Relaxed surfaces of Pb12O17 (P-1)

Miller indices refer to the conventional cell with roughly a = 7.7 Å, b = 17.2 Å, c = 8.0 Å, alpha = 89.6°, beta = 113.0°, gamma = 89.8°. A slab's termination, or an adsorbate's site, needn't be the most stable one. Unless it was free, the lattice is the bulk crystal's, which may come from another functional.

A (100) slab (68 O and 48 Pb atoms), relaxed in r2SCAN with the first 56 atoms held:
116
Lattice="7.8614 0 0 -0.4743 17.1397 0 0 0 29.6687" pbc="T T F"
O 6.337 13.927 11.645
O 6.319 8.194 11.739
O 2.422 11.812 11.688
O 2.372 6.167 11.819
Pb 0.434 12.85 11.842
Pb 4.412 12.839 11.813
O 6.302 2.537 11.911
Pb 4.365 1.513 11.982
Pb 0.382 7.128 11.979
Pb 4.351 7.19 11.959
Pb 0.492 1.427 12.305
O 7.459 10.954 12.591
O 3.421 14.682 12.602
O 3.498 3.396 12.742
O 7.436 5.236 12.734
O 3.529 9.104 12.651
Pb 5.026 15.859 13.705
O 4.689 12.18 13.811
O 4.306 0.656 13.911
O 4.661 6.503 13.942
O 0.669 7.906 13.927
O 0.788 13.473 13.856
Pb 5.309 9.996 13.986
Pb 1.316 10.087 13.996
Pb 1.518 15.629 14.027
Pb 5.3 4.328 14.115
Pb 1.385 4.585 14.236
O 1.045 2.317 14.321
O 3.346 15.019 15.348
Pb 3.005 12.751 15.433
Pb 2.872 1.706 15.642
Pb 6.952 13.008 15.554
Pb 3.074 7.249 15.673
Pb 6.943 7.34 15.683
O 3.721 9.43 15.742
O -0.27 10.832 15.727
O 3.602 3.863 15.813
O 0.084 16.68 15.757
O 7.563 5.156 15.858
Pb 7.226 1.477 15.964
O 4.815 12.1 16.934
O 0.892 13.94 16.926
O 0.861 8.231 17.017
O 0.969 2.654 17.067
O 4.793 6.382 17.078
Pb 3.899 15.909 17.364
Pb 0.04 10.146 17.709
Pb 4.008 10.208 17.69
Pb 0.026 15.822 17.687
Pb 3.956 4.486 17.827
O 2.018 11.169 17.85
O 5.949 14.799 17.758
Pb -0.022 4.497 17.855
O 5.933 9.142 17.93
O 5.915 3.409 18.024
O 1.968 5.524 17.981
O 3.993 2.203 7.401
Pb 4.463 4.34 7.456
Pb 2.334 1.34 8.718
Pb 5.605 1.394 8.679
Pb 2.018 12.615 8.671
O 6.191 3.71 8.817
Pb 5.865 7.247 8.832
O 6.781 9.149 8.808
O 2.728 10.602 8.795
O 3.253 16.788 8.847
O 2.825 5.058 8.892
Pb 1.848 7.226 8.874
O 0.14 11.963 9.926
O 3.772 13.769 9.93
O -0.056 6.236 9.991
O 3.881 7.958 9.952
O 3.916 2.392 10.058
Pb 6.619 15.369 10.08
Pb 7.062 10.092 10.597
Pb 2.974 15.678 10.639
Pb 6.93 4.284 10.744
Pb 3.112 9.964 10.691
Pb 2.975 4.289 10.847
O 1.152 8.806 10.778
O 0.943 14.761 10.762
O 5.064 10.955 10.946
O 1.024 3.244 10.96
O 4.987 5.366 10.958
O 4.983 16.704 11.343
O 2.579 0.36 11.454
O 1.811 16.976 18.215
O 7.269 0.632 18.326
O 7.188 6.381 18.722
O 7.265 11.97 18.711
O 3.366 14.092 18.709
Pb 1.416 13.047 18.822
O 3.447 2.575 18.906
O 3.238 8.53 18.89
Pb 5.322 13.051 18.924
Pb 1.416 1.658 19.03
Pb 1.278 7.372 18.978
Pb 5.189 7.244 19.072
Pb 5.633 1.967 19.588
O 0.474 14.944 19.611
O 0.618 3.567 19.739
O 4.25 5.373 19.743
O 0.509 9.378 19.717
O 4.446 11.1 19.678
O 1.137 0.548 20.822
Pb 2.542 10.11 20.795
Pb 6.386 10.089 20.836
O 1.565 12.277 20.777
O 1.663 6.734 20.874
O 5.471 8.187 20.861
O 6.06 13.625 20.852
Pb 2.372 4.721 20.998
Pb 6.646 15.942 20.99
Pb 2.056 15.996 20.95
Pb -0.072 12.996 22.212
O 0.397 15.133 22.268

A (010) slab (34 O and 24 Pb atoms), relaxed in r2SCAN:
58
Lattice="7.6407 0 0 -3.0834 7.2315 0 0 0 30.7468" pbc="T T F"
O 6.211 2.703 7.387
O 0.24 5.51 7.924
Pb 0.299 1.142 8
Pb 2.268 4.635 8.239
Pb 4.538 1.485 8.258
Pb -1.418 4.498 8.542
O 1.63 2.565 8.986
O -2.492 6.258 9.237
O 4.445 3.394 9.379
O 6.23 1.08 9.87
O 2.207 5.334 10.404
O -0.59 4.025 10.483
Pb 3.904 6.453 11.012
Pb -0.003 6.421 11.094
Pb 5.448 2.794 11.249
Pb 1.538 2.884 11.225
O 0.894 0.484 11.872
O 3.77 1.706 11.878
O 4.755 4.697 12.213
O 2.926 6.976 12.949
O -0.937 2.676 13.015
O 0.096 5.712 13.257
Pb 0.005 0.883 13.856
Pb -1.555 4.597 13.983
Pb 2.423 4.891 13.965
Pb 3.91 1.175 14.078
O 1.702 1.891 14.608
O 4.477 3.367 14.885
O -2.605 6.28 14.959
O 6.537 1.2 15.788
O -0.546 4.113 15.862
O 2.229 5.589 16.139
Pb 0.021 6.305 16.669
Pb 1.508 2.589 16.781
Pb 5.487 2.883 16.764
Pb 3.926 6.597 16.891
O 3.835 1.768 17.49
O 4.868 4.804 17.732
O 1.005 0.504 17.798
O -0.824 2.783 18.534
O 0.161 5.774 18.868
O 3.037 6.996 18.875
Pb 2.393 4.596 19.522
Pb -1.516 4.686 19.498
Pb 0.028 1.028 19.735
Pb 3.935 1.059 19.652
O 1.724 2.146 20.343
O 4.521 3.455 20.264
O -2.298 6.4 20.877
O -0.514 4.086 21.368
O 6.423 1.222 21.51
O 2.301 4.915 21.761
Pb 5.35 2.982 22.205
Pb 1.664 2.845 22.508
Pb -0.607 5.995 22.489
Pb 3.633 6.338 22.747
O 3.692 1.97 22.823
O 5.361 4.778 23.36

A (10-1) slab (68 O and 48 Pb atoms), relaxed in r2SCAN with the first 44 atoms held:
116
Lattice="8.5477 0 0 0.1233 17.1459 0 0 0 27.0916" pbc="T T F"
O 7.789 11.059 11.254
O 7.751 5.386 11.481
Pb 2.81 13.189 11.591
Pb 7.333 13.254 11.631
Pb 7.304 7.589 11.841
Pb 7.562 1.718 11.902
Pb 2.765 7.543 11.853
Pb 2.661 1.869 11.984
Pb 1.135 16.025 12.014
Pb 1.032 10.352 12.144
Pb 4.783 16.177 12.096
Pb 5.04 10.306 12.157
Pb 5.011 4.64 12.366
Pb 0.987 4.706 12.406
O 4.594 12.509 12.516
O 4.555 6.836 12.743
O 2.936 15.057 12.812
O 2.91 9.479 12.879
O 0.998 0.819 13.074
O 2.836 3.774 13.086
O 4.194 1.003 13.15
O 1.55 12.226 13.178
O 1.5 6.585 13.422
O 8.615 15.063 13.669
O 0.07 9.409 13.909
O 8.553 3.679 14.108
O 7.231 12.407 14.193
O 7.205 6.692 14.424
O 5.158 15.38 14.431
O 5.567 9.78 14.474
O 5.43 4.219 14.739
Pb 4.982 13.124 14.811
Pb 0.569 13.325 14.875
Pb 5.092 7.621 15.016
Pb 0.521 7.607 15.127
Pb 7.15 16.241 15.105
Pb 3.046 16.056 15.167
Pb 4.825 2.088 15.29
Pb 7.349 10.537 15.33
Pb 0.72 1.904 15.352
Pb 2.778 10.524 15.441
Pb 7.301 4.819 15.581
Pb 2.888 5.02 15.646
O 2.441 13.925 15.718
O 4.992 15.25 7.7
O 5.005 9.436 7.81
O 3.242 12.454 7.881
O 4.926 3.858 7.993
O 3.209 6.664 8.119
O 1.627 9.642 8.127
O 1.08 15.182 8.153
O 1.4 4.14 8.432
Pb 0.943 13.05 8.593
Pb 7.558 15.978 8.65
Pb 3.05 16.207 8.554
Pb 1.118 7.629 8.663
Pb 4.996 13.446 8.667
Pb 5.167 1.888 8.787
Pb 7.065 10.346 8.842
Pb 3.371 10.514 8.794
Pb 0.783 2.151 8.92
Pb 4.936 7.612 8.894
Pb 3.306 4.705 9.094
Pb 7.126 4.884 9.124
O 7.068 13.854 9.246
O 6.897 8.18 9.519
O 7.15 2.656 9.615
O 5.22 11.515 9.659
O 5.157 5.761 10.005
O 3.743 14.446 10.094
O 3.734 2.789 10.294
O 3.749 8.702 10.266
O 2.293 11.364 10.566
O 2.295 5.667 10.857
O 0.94 14.049 10.898
O 8.103 16.855 10.852
O 2.756 17.102 10.902
O 0.908 8.37 11.046
O 0.874 2.795 11.136
O 2.714 2.765 16.016
O 2.272 8.361 16.076
O 0.655 11.408 16.096
O 0.649 5.708 16.294
O 7.833 14.496 16.322
O 7.777 8.775 16.539
O 7.884 3.219 16.893
O 6.328 11.716 16.861
O 6.289 6.058 17.087
O 6.862 0.27 17.331
O 4.997 14.62 17.301
O 3.473 0.087 17.384
O 4.88 8.84 17.46
O 4.978 3.15 17.666
O 3.165 11.332 17.707
O 3.182 5.6 17.953
Pb 6.829 13.57 18.104
Pb 3.043 13.542 18.164
Pb 2.963 7.836 18.4
Pb 6.786 7.916 18.362
Pb 5.137 10.77 18.363
Pb 5.319 16.486 18.355
Pb 3.107 2.025 18.465
Pb 0.507 10.737 18.477
Pb 6.802 2.237 18.596
Pb 5.155 5.109 18.626
Pb 0.217 16.503 18.575
Pb 0.474 5.01 18.679
O 8.614 12.814 18.808
O 8.569 7.102 19.002
O 6.895 9.904 19.202
O 5.163 12.672 19.246
O 6.897 15.415 19.313
O 8.501 1.367 19.371
O 5.092 1.117 19.505
O 6.842 4.198 19.525
O 5.165 7.008 19.524
